Relaxed structures: Pnnm Ti2Se(010) on Pmmn Ag3Sn(100)

3 cells of Ti2Se(010) on 4 of Ag3Sn(100), with [001] along [001]; the film is strained by +2.9% and +0.4% in the plane and −1.0% along its normal. The learned potential PET-MAD placed the film on the substrate, for up to three pairs of terminations. DFT then relaxed up to 6 Å on each side of the interface, with the rest of the substrate held and the rest of the film rigid, and the same atoms of each slab alone.

The interface (60 Ag, 36 Se, 20 Sn and 72 Ti atoms), relaxed in r2SCAN+rVV10:
188
Lattice="10.3303 0 0 0 12.0431 0 0 0 38.4" pbc="T T F"
Sn 0.898 0.003 6.563
Sn 6.064 0.003 6.563
Sn 0.898 6.025 6.563
Sn 6.064 6.025 6.563
Ag 3.447 1.488 6.819
Ag 8.612 1.488 6.819
Ag 0.903 3.01 6.805
Ag 6.069 3.01 6.805
Ag 3.447 4.535 6.82
Ag 8.613 4.535 6.82
Ag 3.447 7.51 6.819
Ag 8.612 7.51 6.819
Ag 0.903 9.031 6.805
Ag 6.069 9.031 6.805
Ag 3.447 10.557 6.82
Ag 8.613 10.557 6.82
Ag 4.311 0.001 9.168
Ag 9.476 0.001 9.168
Ag 1.71 1.463 9.161
Ag 6.875 1.463 9.161
Sn 4.273 3.013 9.18
Sn 9.438 3.013 9.18
Ag 1.707 4.561 9.16
Ag 6.872 4.561 9.16
Ag 4.311 6.023 9.168
Ag 9.476 6.023 9.168
Ag 1.71 7.484 9.161
Ag 6.875 7.484 9.161
Sn 4.273 9.035 9.18
Sn 9.438 9.035 9.18
Ag 1.707 10.582 9.16
Ag 6.872 10.582 9.16
Sn 0.869 0 11.569
Sn 6.034 0 11.569
Ag 3.425 1.506 11.569
Ag 8.59 1.506 11.569
Ag 0.894 3.011 11.569
Ag 6.059 3.011 11.569
Ag 3.425 4.516 11.569
Ag 8.59 4.516 11.569
Sn 0.869 6.021 11.569
Sn 6.034 6.021 11.569
Ag 3.425 7.527 11.569
Ag 8.59 7.527 11.569
Ag 0.894 9.032 11.569
Ag 6.059 9.032 11.569
Ag 3.425 10.537 11.569
Ag 8.59 10.537 11.569
Sn 4.395 3.059 13.834
Ag 1.593 1.549 13.873
Ag 4.319 5.939 13.947
Ag 1.67 7.343 13.94
Ag 6.852 7.433 13.948
Sn 4.15 8.948 13.921
Sn 9.39 9.094 13.926
Ag 4.349 11.959 13.888
Ag 9.448 0.035 13.953
Sn 9.398 3.075 13.957
Ag 1.655 4.472 13.997
Ag 1.74 10.655 13.958
Ag 6.908 1.513 14.137
Ag 9.402 5.997 14.142
Ag 6.958 10.621 14.096
Ag 6.929 4.539 14.511
Ag 3.364 1.55 15.93
Ag 5.818 8.946 16.102
Ag 0.994 8.96 16.066
Ag 8.522 7.824 16.205
Ag 3.347 4.3 16.256
Ag 3.364 7.208 16.254
Ag 3.376 10.485 16.441
Ag 8.463 2.442 16.52
Ag 0.882 2.904 16.511
Sn 1.031 11.931 16.465
Sn 5.697 11.923 16.529
Ag 8.498 11.66 16.563
Ag 5.762 2.871 16.673
Sn 0.981 5.758 16.88
Ag 8.502 5.186 17.02
Sn 5.678 5.713 17.009
Ti 3.384 0.904 18.479
Se 6.863 8.594 18.527
Se 10.242 8.6 18.505
Ti 6.963 1.049 18.616
Ti 10.126 1.058 18.557
Se 3.384 8.582 18.626
Ti 1.674 10.423 19.034
Ti 5.091 10.409 19.048
Ti 3.407 4.548 19.11
Ti 10.263 4.477 19.214
Ti 8.553 10.4 19.186
Ti 6.842 4.462 19.271
Se 1.683 2.536 19.6
Se 5.089 2.521 19.646
Ti 1.666 6.941 19.567
Ti 5.103 6.95 19.593
Ti 8.555 6.906 19.559
Se 8.558 2.585 19.769
Se 3.382 11.59 20.552
Se 6.795 11.589 20.579
Se 10.308 11.607 20.56
Ti 6.842 8.951 21.145
Ti 10.271 8.955 21.133
Ti 3.375 8.982 21.194
Se 6.828 6.239 21.367
Se 10.282 6.243 21.358
Se 3.381 6.252 21.374
Ti 1.685 4.345 21.481
Ti 5.086 4.348 21.497
Ti 3.375 1.939 21.575
Ti 6.792 1.94 21.606
Ti 10.324 1.949 21.6
Ti 8.559 4.376 21.551
Ti 1.665 11.062 22.403
Ti 5.1 11.054 22.407
Ti 8.556 11.056 22.405
Ti 1.66 7.536 22.911
Ti 5.108 7.534 22.91
Ti 8.555 7.523 22.903
Ti 1.665 2.218 23.745
Ti 5.109 2.218 23.745
Ti 8.552 2.218 23.745
Ti 3.385 4.641 23.712
Ti 6.829 4.641 23.712
Ti 10.272 4.641 23.712
Se 3.387 0.324 23.889
Se 6.831 0.324 23.889
Se 10.274 0.324 23.889
Ti 3.385 9.655 24.204
Ti 6.828 9.655 24.204
Ti 10.272 9.655 24.204
Se 3.386 7.043 24.785
Se 6.829 7.043 24.785
Se 10.273 7.043 24.785
Se 1.665 4.062 25.6
Se 5.109 4.062 25.6
Se 8.552 4.062 25.6
Ti 1.665 11.575 25.611
Ti 5.109 11.575 25.611
Ti 8.552 11.575 25.611
Ti 3.386 2.172 26.069
Ti 6.829 2.172 26.069
Ti 10.273 2.172 26.069
Ti 1.664 8.191 26.393
Ti 5.108 8.191 26.393
Ti 8.551 8.191 26.393
Ti 3.388 5.546 26.835
Ti 6.831 5.546 26.835
Ti 10.275 5.546 26.835
Se 3.385 10.092 26.854
Se 6.828 10.092 26.854
Se 10.272 10.092 26.854
Se 1.665 1.015 27.633
Se 5.108 1.015 27.633
Se 8.552 1.015 27.633
Ti 1.662 3.622 28.233
Ti 5.105 3.622 28.233
Ti 8.549 3.622 28.233
Se 1.666 6.376 28.514
Se 5.109 6.376 28.514
Se 8.553 6.376 28.514
Ti 3.387 8.276 28.746
Ti 6.831 8.276 28.746
Ti 10.274 8.276 28.746
Ti 1.664 10.689 28.748
Ti 5.108 10.689 28.748
Ti 8.551 10.689 28.748
Ti 3.385 1.551 29.489
Ti 6.828 1.551 29.489
Ti 10.271 1.551 29.489
Ti 3.387 5.052 30.026
Ti 6.831 5.052 30.026
Ti 10.274 5.052 30.026
Ti 1.662 7.879 30.826
Ti 5.105 7.879 30.826
Ti 8.549 7.879 30.826
Ti 3.381 10.285 30.858
Ti 6.824 10.285 30.858
Ti 10.267 10.285 30.858
Ti 1.662 3.068 31.034
Ti 5.105 3.068 31.034
Ti 8.549 3.068 31.034
Se 1.661 0.29 31.056
Se 5.104 0.29 31.056
Se 8.548 0.29 31.056
Se 1.664 5.476 31.916
Se 5.108 5.476 31.916
Se 8.551 5.476 31.916

The strained slab of Pnnm Ti2Se(010) alone (36 Se and 72 Ti atoms), relaxed in r2SCAN+rVV10:
108
Lattice="10.3303 0 0 0 12.0431 0 0 0 26.88" pbc="T T F"
Se 3.387 8.549 6.677
Se 6.83 8.551 6.677
Se 10.273 8.55 6.677
Ti 3.386 0.782 6.87
Ti 6.83 0.784 6.87
Ti 10.271 0.783 6.87
Ti 1.666 10.403 7.345
Ti 5.107 10.404 7.345
Ti 8.553 10.404 7.345
Se 1.665 2.57 7.714
Se 5.108 2.57 7.714
Se 8.552 2.57 7.715
Ti 3.386 4.614 7.656
Ti 6.83 4.614 7.657
Ti 10.274 4.614 7.656
Ti 1.664 7.007 7.929
Ti 5.109 7.007 7.929
Ti 8.551 7.007 7.929
Se 3.387 11.51 8.888
Se 6.83 11.51 8.886
Se 10.274 11.51 8.887
Ti 3.387 8.917 9.367
Ti 6.83 8.916 9.367
Ti 10.274 8.917 9.367
Se 3.387 6.237 9.704
Se 6.83 6.237 9.705
Se 10.273 6.237 9.705
Ti 3.387 1.893 9.791
Ti 6.83 1.892 9.791
Ti 10.274 1.893 9.791
Ti 1.665 4.303 9.771
Ti 5.108 4.303 9.771
Ti 8.552 4.303 9.771
Ti 1.665 11.007 10.707
Ti 5.109 11.007 10.707
Ti 8.552 11.007 10.707
Ti 1.665 7.541 11.201
Ti 5.108 7.541 11.201
Ti 8.551 7.541 11.201
Ti 1.666 2.192 12.012
Ti 5.109 2.192 12.012
Ti 8.553 2.192 12.012
Ti 3.386 4.615 11.978
Ti 6.829 4.615 11.978
Ti 10.273 4.615 11.978
Se 3.388 0.298 12.156
Se 6.831 0.298 12.156
Se 10.275 0.298 12.156
Ti 3.385 9.629 12.471
Ti 6.829 9.629 12.471
Ti 10.272 9.629 12.471
Se 3.386 7.017 13.052
Se 6.83 7.017 13.052
Se 10.273 7.017 13.052
Se 1.666 4.036 13.867
Se 5.109 4.036 13.867
Se 8.553 4.036 13.867
Ti 1.666 11.549 13.878
Ti 5.109 11.549 13.878
Ti 8.553 11.549 13.878
Ti 3.386 2.147 14.336
Ti 6.83 2.147 14.336
Ti 10.273 2.147 14.336
Ti 1.665 8.165 14.66
Ti 5.108 8.165 14.66
Ti 8.552 8.165 14.66
Ti 3.388 5.52 15.102
Ti 6.832 5.52 15.102
Ti 10.275 5.52 15.102
Se 3.386 10.066 15.121
Se 6.829 10.066 15.121
Se 10.273 10.066 15.121
Se 1.665 0.989 15.9
Se 5.109 0.989 15.9
Se 8.552 0.989 15.9
Ti 1.662 3.596 16.5
Ti 5.106 3.596 16.5
Ti 8.549 3.596 16.5
Se 1.666 6.35 16.78
Se 5.11 6.35 16.78
Se 8.553 6.35 16.78
Ti 3.388 8.25 17.013
Ti 6.831 8.25 17.013
Ti 10.275 8.25 17.013
Ti 1.665 10.663 17.015
Ti 5.108 10.663 17.015
Ti 8.552 10.663 17.015
Ti 3.385 1.525 17.756
Ti 6.829 1.525 17.756
Ti 10.272 1.525 17.756
Ti 3.388 5.026 18.293
Ti 6.831 5.026 18.293
Ti 10.275 5.026 18.293
Ti 1.662 7.853 19.093
Ti 5.106 7.853 19.093
Ti 8.549 7.853 19.093
Ti 3.381 10.259 19.124
Ti 6.825 10.259 19.124
Ti 10.268 10.259 19.124
Se 1.662 0.264 19.323
Se 5.105 0.264 19.323
Se 8.549 0.264 19.323
Ti 1.662 3.042 19.301
Ti 5.106 3.042 19.301
Ti 8.549 3.042 19.301
Se 1.665 5.45 20.183
Se 5.108 5.45 20.183
Se 8.552 5.45 20.183

The interface (60 Ag, 36 Se, 20 Sn and 72 Ti atoms), relaxed in r2SCAN+rVV10:
188
Lattice="10.3303 0 0 0 12.0431 0 0 0 38.4" pbc="T T F"
Sn 0.898 0.003 6.625
Sn 6.064 0.003 6.625
Sn 0.898 6.025 6.625
Sn 6.064 6.025 6.625
Ag 3.447 1.488 6.881
Ag 8.612 1.488 6.881
Ag 0.903 3.01 6.867
Ag 6.069 3.01 6.867
Ag 3.447 4.535 6.882
Ag 8.613 4.535 6.882
Ag 3.447 7.51 6.881
Ag 8.612 7.51 6.881
Ag 0.903 9.031 6.867
Ag 6.069 9.031 6.867
Ag 3.447 10.557 6.882
Ag 8.613 10.557 6.882
Ag 4.311 0.001 9.23
Ag 9.476 0.001 9.23
Ag 1.71 1.463 9.222
Ag 6.875 1.463 9.222
Sn 4.273 3.013 9.241
Sn 9.438 3.013 9.241
Ag 1.707 4.561 9.222
Ag 6.872 4.561 9.222
Ag 4.311 6.023 9.23
Ag 9.476 6.023 9.23
Ag 1.71 7.484 9.222
Ag 6.875 7.484 9.222
Sn 4.273 9.035 9.241
Sn 9.438 9.035 9.241
Ag 1.707 10.582 9.222
Ag 6.872 10.582 9.222
Sn 0.869 0 11.631
Sn 6.034 0 11.631
Ag 3.425 1.506 11.631
Ag 8.59 1.506 11.631
Ag 0.894 3.011 11.631
Ag 6.059 3.011 11.631
Ag 3.425 4.516 11.631
Ag 8.59 4.516 11.631
Sn 0.869 6.021 11.631
Sn 6.034 6.021 11.631
Ag 3.425 7.527 11.631
Ag 8.59 7.527 11.631
Ag 0.894 9.032 11.631
Ag 6.059 9.032 11.631
Ag 3.425 10.537 11.631
Ag 8.59 10.537 11.631
Ag 6.946 7.423 13.926
Sn 9.403 9.011 13.945
Ag 4.279 0.017 14.039
Ag 9.46 0.074 13.953
Ag 6.893 1.516 14.031
Sn 4.314 2.969 13.984
Sn 9.432 3.085 14.032
Ag 1.743 4.467 13.99
Ag 1.746 1.55 14.134
Ag 6.939 4.564 14.146
Ag 4.378 6.02 14.109
Ag 9.508 5.991 14.081
Ag 1.81 7.27 14.069
Sn 4.047 9.025 14.051
Ag 6.77 10.515 14.074
Ag 1.663 10.697 14.108
Ag 5.865 8.613 16.091
Ag 0.922 8.838 16.085
Ag 8.644 10.662 16.174
Ag 3.451 4.271 16.273
Ag 8.566 7.512 16.316
Ag 8.614 1.674 16.41
Ag 6.079 3.047 16.44
Ag 0.847 3.127 16.427
Ag 3.444 10.713 16.419
Sn 6.198 0.136 16.453
Sn 0.723 0.215 16.552
Ag 3.465 1.435 16.663
Ag 8.643 4.646 16.731
Ag 3.459 7.019 16.814
Sn 6.072 5.833 16.915
Sn 0.84 5.95 16.891
Se 8.787 9.348 18.478
Se 1.918 9.354 18.48
Se 5.362 9.418 18.513
Ti 3.685 4.612 19.041
Ti 9.012 11.865 18.973
Ti 1.927 11.841 19.104
Ti 5.18 11.866 19.121
Se 8.785 2.467 19.231
Ti 0.117 4.513 19.24
Se 1.915 2.633 19.277
Se 5.359 2.579 19.296
Ti 7.097 4.509 19.255
Ti 8.805 6.867 19.325
Ti 1.925 6.96 19.43
Ti 5.308 6.999 19.425
Ti 0.198 9.776 20.304
Ti 3.621 9.789 20.323
Ti 7.083 9.833 20.316
Ti 7.076 1.242 20.796
Ti 0.204 1.313 20.798
Ti 3.615 1.342 20.8
Ti 1.907 4.233 21.486
Ti 5.359 4.22 21.497
Ti 8.789 4.201 21.513
Ti 0.177 6.596 21.53
Ti 7.081 6.608 21.527
Ti 3.635 6.609 21.556
Se 1.909 8.476 21.806
Se 5.357 8.491 21.799
Se 8.797 8.483 21.775
Ti 1.911 11.271 22.066
Ti 5.349 11.277 22.061
Ti 8.807 11.257 22.057
Se 1.908 1.847 22.645
Se 5.357 1.841 22.634
Se 8.796 1.829 22.625
Se 0.188 4.792 23.411
Se 3.632 4.785 23.404
Se 7.075 4.796 23.413
Ti 0.181 9.383 23.468
Ti 3.632 9.383 23.473
Ti 7.084 9.381 23.467
Ti 1.911 6.697 23.902
Ti 5.354 6.697 23.902
Ti 8.798 6.697 23.902
Ti 0.189 0.678 24.224
Ti 3.632 0.678 24.224
Ti 7.076 0.678 24.224
Ti 1.908 3.324 24.678
Ti 5.352 3.324 24.678
Ti 8.795 3.324 24.678
Se 1.91 10.833 24.692
Se 5.354 10.833 24.692
Se 8.797 10.833 24.692
Se 0.189 7.848 25.51
Se 3.632 7.848 25.51
Se 7.075 7.848 25.51
Ti 0.19 5.237 26.087
Ti 3.633 5.237 26.087
Ti 7.076 5.237 26.087
Se 0.187 2.53 26.404
Se 3.63 2.53 26.404
Se 7.074 2.53 26.404
Ti 1.909 0.635 26.547
Ti 5.353 0.635 26.547
Ti 8.796 0.635 26.547
Ti 0.19 10.252 26.581
Ti 3.633 10.252 26.581
Ti 7.077 10.252 26.581
Ti 1.911 7.305 27.354
Ti 5.354 7.305 27.354
Ti 8.798 7.305 27.354
Ti 1.91 3.873 27.86
Ti 5.353 3.873 27.86
Ti 8.797 3.873 27.86
Ti 0.187 0.912 28.767
Ti 3.63 0.912 28.767
Ti 7.073 0.912 28.767
Se 0.191 8.623 28.833
Se 3.635 8.623 28.833
Se 7.078 8.623 28.833
Ti 1.912 10.55 28.763
Ti 5.355 10.55 28.763
Ti 8.799 10.55 28.763
Ti 0.188 5.934 29.182
Ti 3.632 5.934 29.182
Ti 7.075 5.934 29.182
Se 0.189 3.342 29.666
Se 3.633 3.342 29.666
Se 7.076 3.342 29.666
Ti 1.913 7.831 30.579
Ti 5.356 7.831 30.579
Ti 8.8 7.831 30.579
Se 1.908 0.259 30.841
Se 5.351 0.259 30.841
Se 8.794 0.259 30.841
Ti 0.188 10.275 30.841
Ti 3.631 10.275 30.841
Ti 7.074 10.275 30.841
Ti 1.911 4.538 31.14
Ti 5.354 4.538 31.14
Ti 8.798 4.538 31.14
Ti 0.183 2.103 31.708
Ti 3.627 2.103 31.708
Ti 7.07 2.103 31.708
Se 0.19 6.356 31.868
Se 3.633 6.356 31.868
Se 7.076 6.356 31.868

The strained slab of Pnnm Ti2Se(010) alone (36 Se and 72 Ti atoms), relaxed in r2SCAN+rVV10:
108
Lattice="10.3303 0 0 0 12.0431 0 0 0 26.88" pbc="T T F"
Se 1.929 9.369 6.664
Se 5.373 9.37 6.665
Se 8.816 9.369 6.663
Se 1.929 2.503 7.492
Se 5.373 2.502 7.492
Se 8.816 2.504 7.492
Ti 1.922 11.771 7.516
Ti 5.374 11.771 7.52
Ti 8.822 11.771 7.516
Ti 0.208 4.57 7.702
Ti 3.652 4.569 7.701
Ti 7.093 4.569 7.701
Ti 1.931 6.973 7.758
Ti 5.372 6.973 7.758
Ti 8.815 6.973 7.758
Ti 0.208 9.799 8.553
Ti 3.651 9.801 8.553
Ti 7.095 9.801 8.553
Ti 0.207 1.28 9.089
Ti 3.651 1.276 9.088
Ti 7.095 1.276 9.088
Ti 1.929 4.169 9.828
Ti 5.372 4.169 9.828
Ti 8.816 4.169 9.828
Ti 0.208 6.585 9.84
Ti 3.652 6.586 9.841
Ti 7.095 6.586 9.841
Se 1.929 8.486 10.077
Se 5.373 8.487 10.077
Se 8.816 8.486 10.077
Ti 1.929 11.248 10.367
Ti 5.373 11.248 10.367
Ti 8.817 11.248 10.367
Se 1.929 1.805 10.948
Se 5.373 1.804 10.948
Se 8.816 1.805 10.948
Se 0.207 4.773 11.74
Se 3.651 4.773 11.74
Se 7.094 4.773 11.74
Ti 0.208 9.344 11.777
Ti 3.651 9.344 11.777
Ti 7.095 9.344 11.777
Ti 1.93 6.672 12.218
Ti 5.373 6.672 12.218
Ti 8.817 6.672 12.218
Ti 0.208 0.653 12.541
Ti 3.651 0.653 12.541
Ti 7.095 0.653 12.541
Ti 1.927 3.299 12.995
Ti 5.371 3.299 12.995
Ti 8.814 3.299 12.995
Se 1.929 10.808 13.009
Se 5.373 10.808 13.009
Se 8.816 10.808 13.009
Se 0.208 7.822 13.826
Se 3.651 7.822 13.826
Se 7.095 7.822 13.826
Ti 0.209 5.212 14.403
Ti 3.652 5.212 14.403
Ti 7.096 5.212 14.403
Se 0.206 2.505 14.72
Se 3.649 2.505 14.72
Se 7.093 2.505 14.72
Ti 1.928 0.61 14.863
Ti 5.372 0.61 14.863
Ti 8.815 0.61 14.863
Ti 0.209 10.226 14.897
Ti 3.652 10.226 14.897
Ti 7.096 10.226 14.897
Ti 1.93 7.279 15.67
Ti 5.373 7.279 15.67
Ti 8.817 7.279 15.67
Ti 1.929 3.847 16.176
Ti 5.372 3.847 16.176
Ti 8.816 3.847 16.176
Ti 0.206 0.887 17.083
Ti 3.649 0.887 17.083
Ti 7.093 0.887 17.083
Se 0.21 8.598 17.149
Se 3.654 8.598 17.149
Se 7.097 8.598 17.149
Ti 1.931 10.525 17.079
Ti 5.375 10.525 17.079
Ti 8.818 10.525 17.079
Ti 0.207 5.909 17.498
Ti 3.651 5.909 17.498
Ti 7.094 5.909 17.498
Se 0.208 3.317 17.982
Se 3.652 3.317 17.982
Se 7.095 3.317 17.982
Ti 1.932 7.806 18.896
Ti 5.376 7.806 18.896
Ti 8.819 7.806 18.896
Se 1.927 0.234 19.157
Se 5.37 0.234 19.157
Se 8.813 0.234 19.157
Ti 0.207 10.25 19.157
Ti 3.65 10.25 19.157
Ti 7.093 10.25 19.157
Ti 1.93 4.513 19.457
Ti 5.373 4.513 19.457
Ti 8.817 4.513 19.457
Ti 0.203 2.078 20.024
Ti 3.646 2.078 20.024
Ti 7.09 2.078 20.024
Se 0.209 6.331 20.184
Se 3.652 6.331 20.184
Se 7.096 6.331 20.184
